Relaxed structures: P63/mmc La(0001) on P-3m1 Hf2N2S(0001)

7 cells of La(0001) on 7 of Hf2N2S(0001), with [5-1-40] along [5-4-10]; the film is strained by −4.8% and −4.8% in the plane and +7.9% along its normal. The learned potential PET-MAD placed the film on the substrate, for up to three pairs of terminations. DFT then relaxed up to 6 Å on each side of the interface, with the rest of the substrate held and the rest of the film rigid, and the same atoms of each slab alone.

The interface (Hf56La28N56S28), relaxed in r2SCAN+rVV10:
168
Lattice="-1.7854 9.2773 0 -7.1416 -6.1848 0 0 0 50.4" pbc="T T F"
N -7.142 -4.122 7.574
N -5.357 -1.029 7.574
N -1.786 -1.029 7.574
N -7.142 2.063 7.574
N -3.572 2.063 7.574
N -5.357 5.155 7.574
N -1.786 5.155 7.574
Hf -7.142 -2.061 8.107
Hf -3.572 -2.061 8.107
Hf -5.357 1.032 8.107
Hf -1.786 1.032 8.107
Hf -7.142 4.124 8.107
Hf -3.572 4.124 8.107
Hf -1.786 7.217 8.107
S -7.14 -6.182 10.002
S -5.355 -3.09 10.002
S -7.14 0.003 10.002
S -3.57 0.003 10.002
S -5.355 3.095 10.002
S -1.784 3.095 10.002
S -3.57 6.188 10.002
Hf -7.143 -4.123 11.887
Hf -5.357 -1.031 11.887
Hf -1.787 -1.031 11.887
Hf -7.143 2.062 11.887
Hf -3.572 2.062 11.887
Hf -5.357 5.154 11.887
Hf -1.787 5.154 11.887
N -7.142 -2.062 12.337
N -3.571 -2.062 12.337
N -5.356 1.031 12.337
N -1.785 1.031 12.337
N -7.142 4.123 12.337
N -3.571 4.123 12.337
N -1.785 7.216 12.337
N -7.142 -4.123 14.057
N -5.356 -1.031 14.057
N -1.785 -1.031 14.057
N -7.142 2.062 14.057
N -3.571 2.062 14.057
N -5.356 5.154 14.057
N -1.785 5.154 14.057
Hf -7.142 -2.062 14.501
Hf -3.571 -2.062 14.501
Hf -5.356 1.031 14.501
Hf -1.785 1.031 14.501
Hf -7.142 4.123 14.501
Hf -3.571 4.123 14.501
Hf -1.785 7.216 14.501
S -5.356 -3.092 16.393
S -7.142 0 16.393
S -3.571 0 16.393
S 0 0 16.393
S -5.356 3.092 16.393
S -1.785 3.092 16.393
S -3.571 6.185 16.393
Hf -7.142 -4.123 18.286
Hf -5.356 -1.031 18.286
Hf -1.785 -1.031 18.286
Hf -7.142 2.062 18.286
Hf -3.571 2.062 18.286
Hf -5.356 5.154 18.286
Hf -1.785 5.154 18.286
N -7.142 -2.062 18.73
N -3.571 -2.062 18.73
N -5.356 1.031 18.73
N -1.785 1.031 18.73
N -7.142 4.123 18.73
N -3.571 4.123 18.73
N -1.785 7.216 18.73
N -7.142 -4.123 20.451
N -5.356 -1.031 20.451
N -1.785 -1.031 20.451
N -7.142 2.062 20.451
N -3.571 2.062 20.451
N -5.356 5.154 20.451
N -1.785 5.154 20.451
Hf -7.142 -2.062 20.895
Hf -3.571 -2.062 20.895
Hf -5.356 1.031 20.895
Hf -1.785 1.031 20.895
Hf -7.142 4.123 20.895
Hf -3.571 4.123 20.895
Hf -1.785 7.216 20.895
S -5.356 -3.092 22.787
S -7.142 0 22.787
S -3.571 0 22.787
S 0 0 22.787
S -5.356 3.092 22.787
S -1.785 3.092 22.787
S -3.571 6.185 22.787
Hf -7.142 -4.123 24.679
Hf -5.356 -1.031 24.679
Hf -1.785 -1.031 24.679
Hf -7.142 2.062 24.679
Hf -3.571 2.062 24.679
Hf -5.356 5.154 24.679
Hf -1.785 5.154 24.679
N -7.142 -2.062 25.124
N -3.571 -2.062 25.124
N -5.356 1.031 25.124
N -1.785 1.031 25.124
N -7.142 4.123 25.124
N -3.571 4.123 25.124
N -1.785 7.216 25.124
N -7.143 -4.128 26.862
N -5.358 -1.036 26.862
N -1.787 -1.036 26.862
N -7.143 2.057 26.862
N -3.572 2.056 26.862
N -5.357 5.149 26.862
N -1.787 5.149 26.862
Hf -7.142 -2.06 27.253
Hf -3.571 -2.06 27.253
Hf -5.356 1.032 27.253
Hf -1.785 1.032 27.253
Hf -7.141 4.124 27.253
Hf -3.57 4.124 27.253
Hf -1.785 7.217 27.253
S -5.358 -3.093 29.235
S -7.144 -0.001 29.236
S -3.574 -0.001 29.236
S -0.006 -0.004 29.235
S -5.358 3.089 29.235
S -1.79 3.091 29.235
S -3.572 6.184 29.237
Hf -7.145 -4.128 30.961
Hf -5.359 -1.03 30.964
Hf -1.795 -1.036 30.968
Hf -7.149 2.064 30.963
Hf -3.575 2.055 30.967
Hf -5.359 5.145 30.963
Hf -1.786 5.152 30.963
N -7.14 -2.07 31.795
N -3.576 -2.071 31.799
N -5.359 1.029 31.806
N -1.784 1.028 31.802
N -7.145 4.124 31.795
N -3.573 4.117 31.801
N -1.785 7.214 31.8
La -5.343 -3.098 33.55
La -7.137 -0.013 33.548
La -0.006 -0.005 33.546
La -1.784 3.087 33.548
La -3.565 6.165 33.548
La -3.572 -0.012 33.567
La -5.367 3.073 33.554
La -5.914 -3.091 37.1
La -2.63 -1.818 37.131
La -5.449 0.444 37.126
La -2.041 1.742 37.091
La -8.223 2.59 37.109
La -4.841 3.984 37.108
La -1.575 5.31 37.155
La -7.221 -4.813 40.059
La -6.711 -1.279 40.059
La -3.395 0.047 40.059
La -6.2 2.256 40.059
La -2.885 3.581 40.059
La -5.69 5.79 40.059
La -2.375 7.115 40.059
La -4.67 -1.574 43.071
La -1.354 -0.248 43.071
La -7.475 0.635 43.071
La -4.16 1.96 43.071
La -0.844 3.286 43.071
La -6.965 4.169 43.071
La -3.649 5.495 43.071

The strained slab of P63/mmc La(0001) alone (La28), relaxed in r2SCAN+rVV10:
28
Lattice="-1.7854 9.2773 0 -7.1416 -6.1848 0 0 0 23.04" pbc="T T F"
La -2.321 3.568 6.896
La -6.597 -4.728 7.191
La -1.738 6.999 7.307
La -2.617 0.238 7.409
La -5.4 2.481 7.384
La -4.812 5.818 7.451
La -6.124 -1.235 7.594
La -7.518 2.676 10.053
La -5.145 -3.151 10.22
La -1.851 -1.564 10.286
La -4.688 0.576 10.273
La -1.287 1.956 10.253
La -1.05 5.383 10.337
La -4.11 4.003 10.379
La -6.576 -4.792 13.36
La -6.066 -1.258 13.36
La -2.75 0.068 13.36
La -5.556 2.277 13.36
La -2.24 3.602 13.36
La -5.046 5.811 13.36
La -1.73 7.136 13.36
La -7.341 -2.878 16.372
La -4.025 -1.553 16.372
La -0.709 -0.227 16.372
La -6.831 0.656 16.372
La -3.515 1.982 16.372
La -6.321 4.19 16.372
La -3.005 5.516 16.372
